Relaxed structures: Cmc21 BaMgF4(010) on Pbam Bi2Al4O9(100)

2 cells of BaMgF4(010) on 1 of Bi2Al4O9(100), with [001] along [001]; the film is strained by −1.4% and −1.5% in the plane and +1.2% along its normal. The learned potential PET-MAD placed the film on the substrate, for up to three pairs of terminations. DFT then relaxed up to 6 Å on each side of the interface, with the rest of the substrate held and the rest of the film rigid, and the same atoms of each slab alone.

The interface (20 Al, 12 Ba, 10 Bi, 48 F, 12 Mg and 45 O atoms), relaxed in r2SCAN+rVV10:
147
Lattice="5.6766 0 0 0 8.1016 0 0 0 56" pbc="T T F"
Bi 0.001 1.064 7.106
O 0.001 7.503 8.319
O 1.371 1.789 8.43
O 4.304 1.779 8.434
O 2.837 7.452 8.52
Al 2.838 2.262 9.203
Al 1.436 7.83 9.484
Al 4.241 7.832 9.481
O 2.837 3.84 9.824
O 2.834 0.953 10.524
O 5.676 0.478 10.557
O 1.448 6.399 10.626
O 4.227 6.402 10.627
Al 2.839 5.299 10.749
Bi 0 2.693 10.876
Bi 5.676 6.749 12.151
Al 2.837 1.318 12.295
O 0 4.592 12.338
O 2.838 4.758 12.418
O 1.407 2.356 12.474
O 4.268 2.356 12.471
O 2.838 0 13.439
Al 1.477 4.051 13.439
Al 4.199 4.051 13.439
O 1.421 5.721 14.413
O 4.256 5.721 14.413
O 2.838 3.345 14.496
O 0 3.496 14.54
Al 2.838 6.788 14.584
Bi 0 1.337 14.723
Bi 0 5.388 16.002
Al 2.838 2.737 16.142
O 2.838 7.396 16.229
O 0 7.547 16.185
O 1.421 1.67 16.313
O 4.256 1.67 16.313
Al 1.477 0 17.287
Al 4.199 0 17.287
O 2.838 4.051 17.287
O 2.838 0.706 18.344
O 1.421 6.432 18.26
O 4.256 6.432 18.26
O 0 0.554 18.388
Al 2.838 5.364 18.431
Bi 0 2.713 18.571
Bi 0 6.764 19.85
Al 2.838 1.313 19.99
O 0 4.605 20.033
O 2.838 4.757 20.077
O 1.421 2.381 20.161
O 4.256 2.381 20.161
O 2.838 0 21.134
Al 1.477 4.051 21.134
Al 4.199 4.051 21.134
O 1.415 5.741 22.103
O 4.27 5.742 22.09
O 2.839 3.362 22.188
O 0.001 3.51 22.244
Al 2.844 6.785 22.259
Bi 5.676 1.336 22.446
Bi 0 5.42 23.684
Al 2.838 2.742 23.834
O 1.444 1.653 23.968
O 4.233 1.657 23.971
O 2.86 7.156 24.014
O 0 7.611 23.969
O 2.85 4.136 24.894
Al 1.409 0.18 25.123
Al 4.252 0.182 25.119
Al 2.841 5.797 25.292
O 2.829 0.769 26.038
O 1.395 6.442 25.956
O 4.263 6.459 26.005
O 5.669 0.556 26.305
Bi 5.665 6.873 27.49
Ba 2.877 2.323 28.04
F 4.185 4.694 28.709
F 4.149 0.114 28.844
F 1.298 4.36 29.005
F 1.282 0.409 29.135
F 5.145 2.39 30.1
Ba 2.633 6.37 30.093
Mg 5.431 4.317 30.215
Mg 5.411 0.484 30.356
F 5.547 6.45 30.435
F 3.88 4.485 31.45
F 3.826 0.265 31.467
F 0.955 4.359 31.823
F 0.897 0.429 31.922
F 2.519 6.425 32.812
Mg 2.591 0.417 32.941
Mg 2.602 4.337 32.922
F 2.608 2.38 32.969
Ba 5.572 6.427 33.739
Ba 5.585 2.383 33.797
F 4.065 0.352 34.146
F 4.065 4.403 34.146
F 1.426 0.354 34.504
F 1.426 4.405 34.504
F 4.265 2.377 36.057
F 4.265 6.427 36.057
F 1.228 2.376 36.416
F 1.228 6.427 36.416
Ba 2.755 0.352 36.783
Ba 2.755 4.403 36.783
Mg 5.421 2.377 37.625
Mg 5.421 6.428 37.625
F 5.405 0.352 37.734
F 5.405 4.402 37.734
F 3.689 2.38 38.563
F 3.689 6.431 38.563
F 0.851 2.378 39.208
F 0.851 6.429 39.208
F 2.567 0.354 40.037
F 2.567 4.404 40.037
Mg 2.583 2.38 40.147
Mg 2.583 6.431 40.147
Ba 5.593 0.354 40.987
Ba 5.593 4.405 40.987
F 4.065 2.377 41.357
F 4.065 6.428 41.357
F 1.426 2.38 41.714
F 1.426 6.431 41.714
F 4.265 0.351 43.267
F 4.265 4.402 43.267
F 1.228 0.351 43.626
F 1.228 4.402 43.626
Ba 2.755 2.377 43.993
Ba 2.755 6.428 43.993
Mg 5.427 0.351 44.833
Mg 5.427 4.402 44.833
F 5.413 2.376 44.958
F 5.413 6.427 44.958
F 3.731 0.352 45.832
F 3.731 4.403 45.832
F 0.929 0.35 46.362
F 0.929 4.401 46.362
F 2.6 2.376 47.3
F 2.6 6.427 47.3
Mg 2.608 0.352 47.461
Mg 2.608 4.402 47.461
Ba 5.588 2.378 48.039
Ba 5.588 6.428 48.039
F 4.151 0.351 48.578
F 4.151 4.402 48.578
F 1.321 0.354 48.904
F 1.321 4.404 48.904

The strained slab of Cmc21 BaMgF4(010) alone (12 Ba, 48 F and 12 Mg atoms), relaxed in r2SCAN+rVV10:
72
Lattice="5.6766 0 0 0 8.1016 0 0 0 33.6" pbc="T T F"
F 4.161 0.344 6.785
F 4.161 4.395 6.785
F 1.32 0.344 7.101
F 1.32 4.395 7.101
Ba 2.758 2.369 7.649
Ba 2.758 6.42 7.649
Mg 5.454 0.344 8.216
Mg 5.454 4.395 8.216
F 5.452 2.369 8.392
F 5.452 6.42 8.392
F 3.789 0.344 9.332
F 3.789 4.394 9.332
F 0.907 0.344 9.848
F 0.907 4.394 9.848
F 2.587 2.369 10.721
F 2.587 6.42 10.721
Mg 2.598 0.343 10.855
Mg 2.598 4.394 10.855
Ba 5.593 2.369 11.661
Ba 5.593 6.419 11.661
F 4.077 0.342 12.06
F 4.077 4.393 12.06
F 1.437 0.345 12.417
F 1.437 4.395 12.417
F 4.277 2.367 13.97
F 4.277 6.418 13.97
F 1.24 2.367 14.329
F 1.24 6.418 14.329
Ba 2.766 0.342 14.696
Ba 2.766 4.393 14.696
Mg 5.433 2.368 15.539
Mg 5.433 6.418 15.539
F 5.417 0.342 15.648
F 5.417 4.393 15.648
F 3.7 2.37 16.477
F 3.7 6.421 16.477
F 0.862 2.369 17.121
F 0.862 6.419 17.121
F 2.578 0.344 17.951
F 2.578 4.395 17.951
Mg 2.594 2.37 18.06
Mg 2.594 6.421 18.06
Ba 5.604 0.344 18.901
Ba 5.604 4.395 18.901
F 4.077 2.368 19.27
F 4.077 6.418 19.27
F 1.437 2.37 19.628
F 1.437 6.421 19.628
F 4.277 0.341 21.181
F 4.277 4.392 21.181
F 1.24 0.341 21.54
F 1.24 4.392 21.54
Ba 2.766 2.368 21.907
Ba 2.766 6.418 21.907
Mg 5.439 0.341 22.746
Mg 5.439 4.392 22.746
F 5.424 2.366 22.871
F 5.424 6.417 22.871
F 3.743 0.343 23.745
F 3.743 4.393 23.745
F 0.941 0.34 24.276
F 0.941 4.391 24.276
F 2.612 2.367 25.213
F 2.612 6.418 25.213
Mg 2.62 0.342 25.375
Mg 2.62 4.393 25.375
Ba 5.6 2.368 25.953
Ba 5.6 6.419 25.953
F 4.162 0.342 26.492
F 4.162 4.393 26.492
F 1.333 0.344 26.817
F 1.333 4.395 26.817
